Relaxed surfaces of Sc8InS4 (I4/m)

Miller indices refer to the conventional cell with roughly a = 12.2 Å, c = 3.6 Å. A slab's termination, or an adsorbate's site, needn't be the most stable one. Unless it was free, the lattice is the bulk crystal's, which may come from another functional.

A (100) slab (2 In, 8 S and 16 Sc atoms), relaxed in r2SCAN:
26
Lattice="3.6221 0 0 0 12.185 0 0 0 25.5632" pbc="T T F"
S 0 1.946 7.295
S 1.811 9.82 7.537
Sc 0 11.617 7.873
Sc 0 4.367 8.084
Sc 0 8.175 8.314
Sc 1.811 1.886 9.107
In 1.811 6.167 9.795
Sc 1.811 10.281 10.157
Sc 0 4.048 11.359
Sc 0 0.537 11.555
S 1.811 2.278 11.607
Sc 0 7.7 11.854
S 0 10.267 11.933
S 1.811 8.011 13.63
Sc 1.811 10.577 13.709
S 0 3.814 13.956
Sc 1.811 5.555 14.008
Sc 1.811 2.044 14.204
Sc 0 7.996 15.406
In 0 12.11 15.768
Sc 0 4.207 16.456
Sc 1.811 10.103 17.249
Sc 1.811 1.725 17.479
Sc 1.811 6.661 17.69
S 0 8.457 18.026
S 1.811 4.147 18.268

A (310) slab (3 In, 12 S and 24 Sc atoms), relaxed in r2SCAN with the first 13 atoms held:
39
Lattice="3.6221 0 0 1.811 19.2662 0 0 0 26.0134" pbc="T T F"
Sc 3.622 7.679 11.303
Sc 3.622 11.587 11.442
Sc 1.811 4.71 11.888
Sc 1.811 17.855 12.443
S 1.811 0.36 12.698
S 1.811 7.106 12.939
Sc 3.622 1.996 13.272
Sc 1.811 9.564 13.327
In 3.622 15.413 13.299
S 3.622 4.454 13.659
S 3.622 11.2 13.9
Sc 1.811 12.971 14.155
Sc 3.622 6.85 14.71
Sc 1.811 15.529 7.419
Sc 1.811 19.073 7.635
Sc 3.622 12.62 8.131
S 3.622 7.864 8.625
Sc 1.811 6.11 8.944
S 3.622 14.895 9.059
Sc 1.811 9.52 9.388
Sc 3.622 17.298 9.498
In 3.622 3.689 9.596
S 1.811 12.055 9.775
S 1.811 18.899 10.082
Sc 1.811 1.364 10.246
Sc 1.811 14.48 10.799
Sc 1.811 0.181 15.185
Sc 1.811 3.925 15.4
Sc 1.811 16.385 15.812
Sc 3.622 10.247 16.262
Sc 3.622 13.709 16.697
S 1.811 18.793 16.711
S 1.811 11.978 16.828
In 1.811 7.835 16.913
Sc 3.622 2.031 17.372
S 3.622 15.96 17.631
Sc 3.622 5.521 17.737
S 1.811 3.764 18.058
Sc 3.622 18.359 18.306

A (110) slab (4 In, 16 S and 32 Sc atoms), relaxed in r2SCAN:
52
Lattice="7.2442 0 0 1.811 8.6161 0 0 0 32.1322" pbc="T T F"
In 1.81 8.349 7.882
Sc 1.771 2.12 8.066
Sc 5.481 2.132 8.073
S 3.618 3.831 8.355
S 7.257 3.863 8.435
Sc 1.828 5.263 9.588
Sc 5.42 5.06 9.732
Sc 3.588 8.307 10.208
Sc 7.279 8.296 10.207
Sc 3.621 2.615 10.767
Sc 7.248 2.619 10.806
S 5.432 7.043 11.346
S 1.814 7.045 11.506
S 1.823 1.309 12.082
S 5.423 1.304 12.08
Sc 3.65 5.701 12.488
Sc 7.217 5.709 12.492
Sc 3.622 0.098 13.408
Sc 7.245 0.169 13.453
Sc 5.45 3.178 13.647
Sc 1.795 3.15 13.679
S 3.616 4.518 14.7
S 7.251 4.546 14.709
Sc 5.426 6.042 15.629
Sc 1.819 6.041 15.673
In 1.823 0.008 16.064
In 7.232 8.608 16.068
Sc 3.629 2.574 16.503
Sc 7.237 2.575 16.459
S 1.804 4.07 17.424
S 5.439 4.098 17.432
Sc 3.605 5.439 18.485
Sc 7.26 5.466 18.453
Sc 1.81 8.447 18.679
Sc 5.433 8.518 18.725
Sc 1.838 2.907 19.64
Sc 5.405 2.915 19.645
S 3.633 7.312 20.052
S 7.232 7.307 20.051
S 7.242 1.571 20.626
S 3.623 1.573 20.786
Sc 1.807 5.997 21.326
Sc 5.434 6.002 21.365
Sc 1.776 0.32 21.925
Sc 5.467 0.309 21.924
Sc 3.636 3.557 22.4
Sc 7.227 3.353 22.544
S 1.798 4.753 23.697
S 5.438 4.785 23.777
Sc 3.575 6.484 24.06
Sc 7.285 6.496 24.067
In 7.246 0.267 24.25

A (211) slab (4 In, 16 S and 32 Sc atoms), relaxed in r2SCAN:
52
Lattice="8.8044 0 0 -1.1176 10.1246 0 0 0 26.5842" pbc="T T F"
S 0.617 4.917 7.769
Sc 2.045 2.896 7.855
Sc 2.656 6.375 7.957
Sc 1.608 9.617 8.058
S 3.831 8.51 8.52
S 4.034 1.677 8.555
In 8.737 0.194 8.799
Sc -0.389 7.042 8.839
S 6.486 5.279 9.149
Sc 7.983 3.144 9.157
Sc 4.556 3.864 9.79
Sc 5.857 0.389 9.891
Sc 5.165 7.156 10.153
Sc 1.596 4.82 10.328
Sc 2.182 1.479 10.606
Sc 2.24 8.118 10.722
S 0.217 6.727 11.234
S 4.094 0.243 11.747
Sc 7.671 8.841 11.657
S 3.111 3.483 11.814
Sc 7.254 4.909 11.763
In 8.089 1.778 11.891
S 6.002 6.984 12.48
Sc 3.946 5.614 12.799
Sc 5.155 2.287 12.862
Sc 4.494 8.882 12.984
Sc 0.958 6.827 13.6
Sc 1.414 3.297 13.722
Sc 1.506 10.095 13.785
S -0.55 8.725 14.104
In 7.285 3.807 14.693
Sc 8.12 0.675 14.821
S 3.459 2.102 14.77
S 2.475 5.341 14.838
Sc 6.585 6.868 14.927
S 5.235 8.982 15.35
Sc 3.212 7.591 15.862
Sc 4.388 4.106 15.978
Sc 4.973 0.765 16.256
Sc 0.286 8.553 16.431
Sc 0.713 5.195 16.694
Sc 2.013 1.72 16.795
S 0.084 0.306 17.436
Sc 7.391 2.441 17.428
Sc 5.841 8.667 17.745
In 6.636 5.391 17.785
S 2.535 3.908 18.029
S 1.621 7.199 18.065
Sc 3.843 6.092 18.526
Sc 2.796 9.334 18.627
Sc 4.525 2.688 18.729
S 5.953 0.668 18.815
